Relaxed crystal structures

Zn3TeS2 (Cc), relaxed in r2SCAN+rVV10:
{"group": "Cc", "cell": {"a": 6.861, "b": 11.892, "c": 6.852, "beta": 109.37}, "sites": [["Zn", "4a", 0, 0.0812, 0], ["Zn", "4a", 0.0369, 0.2353, 0.5028], ["Zn", "4a", 0.045, 0.399, 0.0332], ["Te", "4a", 0.4023, 0.0859, 0.135], ["S", "4a", 0.4005, 0.2571, 0.6374], ["S", "4a", 0.4024, 0.4171, 0.1362]]}

Zn3TeO4F4 (P2/c), relaxed in r2SCAN+rVV10:
{"group": "P2/c", "cell": {"a": 9.303, "b": 5.633, "c": 5.071, "beta": 91.29}, "sites": [["Te", "2e", 0, 0.1644, 0.25], ["Zn", "4g", 0.2456, 0.6589, 0.2342], ["Zn", "2f", 0.5, 0.1646, 0.25], ["O", "4g", 0.1099, 0.8964, 0.429], ["O", "4g", 0.1307, 0.3771, 0.3945], ["F", "4g", 0.6169, 0.889, 0.4221], ["F", "4g", 0.6325, 0.3889, 0.4362]]}

Zn3SnO2F6 (P2/m), relaxed in r2SCAN+rVV10:
{"group": "P2/m", "cell": {"a": 9.421, "b": 3.132, "c": 4.717, "beta": 87.53}, "sites": [["Sn", "1a", 0, 0, 0], ["Zn", "1d", 0.5, 0, 0], ["Zn", "2n", 0.2545, 0.5, 0.5216], ["F", "2m", 0.1589, 0, 0.2943], ["F", "2m", 0.641, 0, 0.3081], ["O", "2n", 0.0971, 0.5, 0.798], ["F", "2n", 0.6022, 0.5, 0.8047]]}

Zn3TeO4F4 (P2/m), relaxed in r2SCAN+rVV10:
{"group": "P2/m", "cell": {"a": 9.349, "b": 3.091, "c": 4.681, "beta": 92.12}, "sites": [["Te", "1a", 0, 0, 0], ["Zn", "1d", 0.5, 0, 0], ["Zn", "2n", 0.2446, 0.5, 0.4784], ["O", "2m", 0.1418, 0, 0.2893], ["F", "2m", 0.658, 0, 0.3052], ["O", "2n", 0.0955, 0.5, 0.8145], ["F", "2n", 0.5944, 0.5, 0.7994]]}

BiZn3O3F5 (P21/m), relaxed in r2SCAN+rVV10:
{"group": "P2_1/m", "cell": {"a": 9.46, "b": 6.377, "c": 4.749, "beta": 89.42}, "sites": [["Bi", "2e", 0.0211, 0.25, 0.026], ["Zn", "2e", 0.4987, 0.25, 0.0148], ["Zn", "4f", 0.2571, 0.0043, 0.5027], ["O", "2e", 0.1729, 0.25, 0.3162], ["F", "2e", 0.8506, 0.25, 0.7051], ["F", "2e", 0.6506, 0.25, 0.3126], ["F", "2e", 0.3498, 0.25, 0.7217], ["O", "4f", 0.1005, -0.0063, 0.7957], ["F", "4f", 0.5907, 0.0075, 0.7958]]}

Zn3IO5F3 (Cmmm), relaxed in r2SCAN+rVV10:
{"group": "Cmmm", "cell": {"a": 6.481, "b": 6.695, "c": 12.338}, "sites": [["I", "4k", 0, 0, 0.1295], ["Zn", "4k", 0, 0, 0.373], ["Zn", "2b", 0.5, 0, 0], ["Zn", "2c", 0.5, 0, 0.5], ["Zn", "4l", 0, 0.5, 0.2426], ["O", "8o", 0.2858, 0, 0.1205], ["F", "8o", 0.3059, 0, 0.3732], ["O", "4i", 0, 0.1851, 0], ["O", "8n", 0, 0.1924, 0.2362], ["F", "4j", 0, 0.1959, 0.5]]}

BiZn6IO8F8 (P2/m), relaxed in r2SCAN+rVV10:
{"group": "P2/m", "cell": {"a": 9.262, "b": 6.372, "c": 4.679, "beta": 91.74}, "sites": [["I", "1a", 0, 0, 0], ["Bi", "1b", 0, 0.5, 0], ["Zn", "1d", 0.5, 0, 0], ["Zn", "1e", 0.5, 0.5, 0], ["Zn", "4o", 0.2471, 0.2467, 0.4811], ["O", "2m", 0.1453, 0, 0.2797], ["O", "2n", 0.1484, 0.5, 0.3155], ["O", "4o", 0.0978, 0.2209, 0.8083], ["F", "2m", 0.6495, 0, 0.3191], ["F", "2n", 0.6632, 0.5, 0.2903], ["F", "4o", 0.5929, 0.2506, 0.8004]]}

Zn3SeO4F4 (P2/m), relaxed in r2SCAN+rVV10:
{"group": "P2/m", "cell": {"a": 9.29, "b": 2.982, "c": 4.626, "beta": 92.45}, "sites": [["Se", "1a", 0, 0, 0], ["Zn", "1d", 0.5, 0, 0], ["Zn", "2n", 0.2349, 0.5, 0.4769], ["O", "2m", 0.1324, 0, 0.2699], ["F", "2m", 0.6622, 0, 0.309], ["O", "2n", 0.0912, 0.5, 0.82], ["F", "2n", 0.5982, 0.5, 0.7968]]}

LiZn6IO4F12 (Pmmm), relaxed in r2SCAN+rVV10:
{"group": "Pmmm", "cell": {"a": 6.596, "b": 13.232, "c": 3.115}, "sites": [["I", "1a", 0, 0, 0], ["Li", "1d", 0.5, 0, 0.5], ["Zn", "2o", 0.5, 0.243, 0], ["Zn", "2n", 0, 0.2538, 0.5], ["Zn", "1e", 0, 0.5, 0], ["Zn", "1h", 0.5, 0.5, 0.5], ["O", "2i", 0.2692, 0, 0], ["O", "2n", 0, 0.096, 0.5], ["F", "4y", 0.1939, 0.2485, 0], ["F", "2p", 0.5, 0.1481, 0.5], ["F", "2p", 0.5, 0.3468, 0.5], ["F", "2k", 0.3021, 0.5, 0], ["F", "2n", 0, 0.4024, 0.5]]}

BiZn3O3F5 (P2/m), relaxed in r2SCAN+rVV10:
{"group": "P2/m", "cell": {"a": 9.439, "b": 6.461, "c": 4.675, "beta": 89.79}, "sites": [["Bi", "1a", 0, 0, 0], ["Bi", "1b", 0, 0.5, 0], ["Zn", "1d", 0.5, 0, 0], ["Zn", "1e", 0.5, 0.5, 0], ["Zn", "4o", 0.2553, 0.2609, 0.4978], ["F", "2m", 0.1713, 0, 0.2924], ["O", "2n", 0.1593, 0.5, 0.2942], ["O", "4o", 0.0972, 0.2389, 0.7843], ["F", "2m", 0.6517, 0, 0.3031], ["F", "2n", 0.6507, 0.5, 0.2917], ["F", "4o", 0.5904, 0.2492, 0.795]]}

BiZn7O3F13 (P21/m), relaxed in r2SCAN+rVV10:
{"group": "P2_1/m", "cell": {"a": 18.834, "b": 6.32, "c": 4.709, "beta": 89.72}, "sites": [["Bi", "2e", 0.0106, 0.25, 0.0289], ["Zn", "4f", 0.1308, 0.0033, 0.5044], ["Zn", "2e", 0.2541, 0.25, 0.0127], ["Zn", "4f", 0.3773, -0.0005, 0.5021], ["Zn", "2e", 0.5001, 0.25, -0.0011], ["Zn", "2e", 0.745, 0.25, 0.0021], ["O", "2e", 0.0886, 0.25, 0.3151], ["O", "4f", 0.0504, -0.0054, 0.7926], ["F", "2e", 0.9237, 0.25, 0.7064], ["F", "2e", 0.1793, 0.25, 0.7208], ["F", "2e", 0.3291, 0.25, 0.3064], ["F", "2e", 0.4253, 0.25, 0.6981], ["F", "2e", 0.5747, 0.25, 0.3001], ["F", "2e", 0.6697, 0.25, 0.6973], ["F", "2e", 0.8228, 0.25, 0.3062], ["F", "4f", 0.302, 0.0004, 0.8041], ["F", "4f", 0.548, -0.0006, 0.8018], ["F", "4f", 0.7921, 0.0072, 0.7928]]}

BiZn3O3F5 (Pmn21), relaxed in r2SCAN+rVV10:
{"group": "Pmn2_1", "cell": {"a": 3.239, "b": 18.726, "c": 4.713}, "sites": [["Bi", "2a", 0, 0.0731, 0.02], ["Zn", "2a", 0, 0.3184, 0.0053], ["Zn", "2a", 0, 0.5606, 0.0046], ["Zn", "2a", 0, 0.8053, -0.0036], ["O", "2a", 0, 0.1474, 0.324], ["O", "2a", 0, 0.9883, 0.7053], ["O", "2a", 0, 0.886, 0.2949], ["F", "2a", 0, 0.7264, 0.7109], ["F", "2a", 0, 0.2409, 0.7153], ["F", "2a", 0, 0.3932, 0.3049], ["F", "2a", 0, 0.486, 0.7038], ["F", "2a", 0, 0.6356, 0.3041]]}

Bi2Zn13SnO8F24 (P2/m), relaxed in r2SCAN+rVV10:
{"group": "P2/m", "cell": {"a": 37.365, "b": 3.195, "c": 4.702, "beta": 89.63}, "sites": [["Sn", "1a", 0, 0, 0], ["Bi", "2n", 0.0688, 0.5, 0.5039], ["Zn", "2m", 0.1306, 0, 0.0263], ["Zn", "2n", 0.1931, 0.5, 0.5147], ["Zn", "2m", 0.2545, 0, 0.013], ["Zn", "2n", 0.3159, 0.5, 0.509], ["Zn", "2m", 0.3773, 0, 0.0064], ["Zn", "2n", 0.4386, 0.5, 0.503], ["Zn", "1d", 0.5, 0, 0], ["O", "2m", 0.0383, 0, 0.3133], ["O", "2n", 0.0249, 0.5, 0.8071], ["O", "2n", 0.1068, 0.5, 0.2047], ["O", "2m", 0.0886, 0, 0.7362], ["F", "2m", 0.1706, 0, 0.3083], ["F", "2n", 0.1536, 0.5, 0.8043], ["F", "2m", 0.2164, 0, 0.7163], ["F", "2m", 0.2918, 0, 0.3145], ["F", "2n", 0.231, 0.5, 0.2139], ["F", "2n", 0.2784, 0.5, 0.8138], ["F", "2m", 0.3402, 0, 0.7025], ["F", "2m", 0.4141, 0, 0.312], ["F", "2n", 0.3529, 0.5, 0.201], ["F", "2n", 0.4018, 0.5, 0.8122], ["F", "2m", 0.4633, 0, 0.6939], ["F", "2n", 0.4753, 0.5, 0.1931]]}

BiZn7O3F13 (P21), relaxed in r2SCAN+rVV10:
{"group": "P2_1", "cell": {"a": 4.726, "b": 4.723, "c": 25.132, "beta": 89.91}, "sites": [["Bi", "2a", 0.7598, -0.0151, 0.9669], ["O", "2a", 0.0421, 0.3193, 0.9651], ["O", "2a", 0.4282, 0.7001, 0.9679], ["Zn", "2a", 0.7756, 0.0245, 0.0985], ["O", "2a", 0.0715, 0.3159, 0.0995], ["F", "2a", 0.4679, 0.7115, 0.0965], ["Zn", "2a", 0.7505, -0.0023, 0.2228], ["F", "2a", 0.054, 0.3013, 0.2243], ["F", "2a", 0.4471, 0.6944, 0.2217], ["Zn", "2a", 0.7519, 0.0003, 0.346], ["F", "2a", 0.0544, 0.3025, 0.3463], ["F", "2a", 0.4486, 0.6972, 0.346], ["Zn", "2a", 0.7502, -0.0002, 0.4692], ["F", "2a", 0.0532, 0.3024, 0.4693], ["F", "2a", 0.4473, 0.697, 0.4692], ["Zn", "2a", 0.7493, -0.0003, 0.5923], ["F", "2a", 0.0521, 0.3025, 0.5924], ["F", "2a", 0.4462, 0.6971, 0.5924], ["Zn", "2a", 0.747, 0.0009, 0.7153], ["F", "2a", 0.0527, 0.301, 0.7155], ["F", "2a", 0.4466, 0.6953, 0.7156], ["Zn", "2a", 0.7554, -0.0075, 0.8382], ["F", "2a", 0.0447, 0.3119, 0.8385], ["F", "2a", 0.435, 0.7022, 0.8388]]}

BiZn7O3F13 (P-1), relaxed in r2SCAN+rVV10:
{"group": "P-1", "cell": {"a": 18.636, "b": 5.698, "c": 5.179, "alpha": 90.8, "beta": 89.82, "gamma": 90.57}, "sites": [["Bi", "2i", 0.007, 0.1702, 0.2598], ["Zn", "2i", 0.131, 0.6565, 0.2709], ["Zn", "2i", 0.2529, 0.1552, 0.2495], ["Zn", "2i", 0.3776, 0.6553, 0.2528], ["Zn", "2i", 0.4995, 0.1587, 0.2505], ["Zn", "2i", 0.6232, 0.6628, 0.2498], ["Zn", "2i", 0.7442, 0.167, 0.2466], ["Zn", "2i", 0.8708, 0.6814, 0.2566], ["O", "2i", 0.0633, 0.8893, 0.4332], ["O", "2i", 0.9396, 0.8981, 0.0835], ["O", "2i", 0.072, 0.406, 0.4327], ["F", "2i", 0.9328, 0.3981, 0.0699], ["F", "2i", 0.3117, 0.8826, 0.4193], ["F", "2i", 0.1958, 0.8752, 0.0858], ["F", "2i", 0.3196, 0.3825, 0.4207], ["F", "2i", 0.1861, 0.3784, 0.0771], ["F", "2i", 0.5574, 0.8899, 0.4186], ["F", "2i", 0.4427, 0.885, 0.0806], ["F", "2i", 0.5655, 0.3902, 0.4182], ["F", "2i", 0.4344, 0.3846, 0.0809], ["F", "2i", 0.8009, 0.8991, 0.4176], ["F", "2i", 0.6886, 0.893, 0.0767], ["F", "2i", 0.8103, 0.3991, 0.4037], ["F", "2i", 0.6799, 0.3939, 0.077]]}
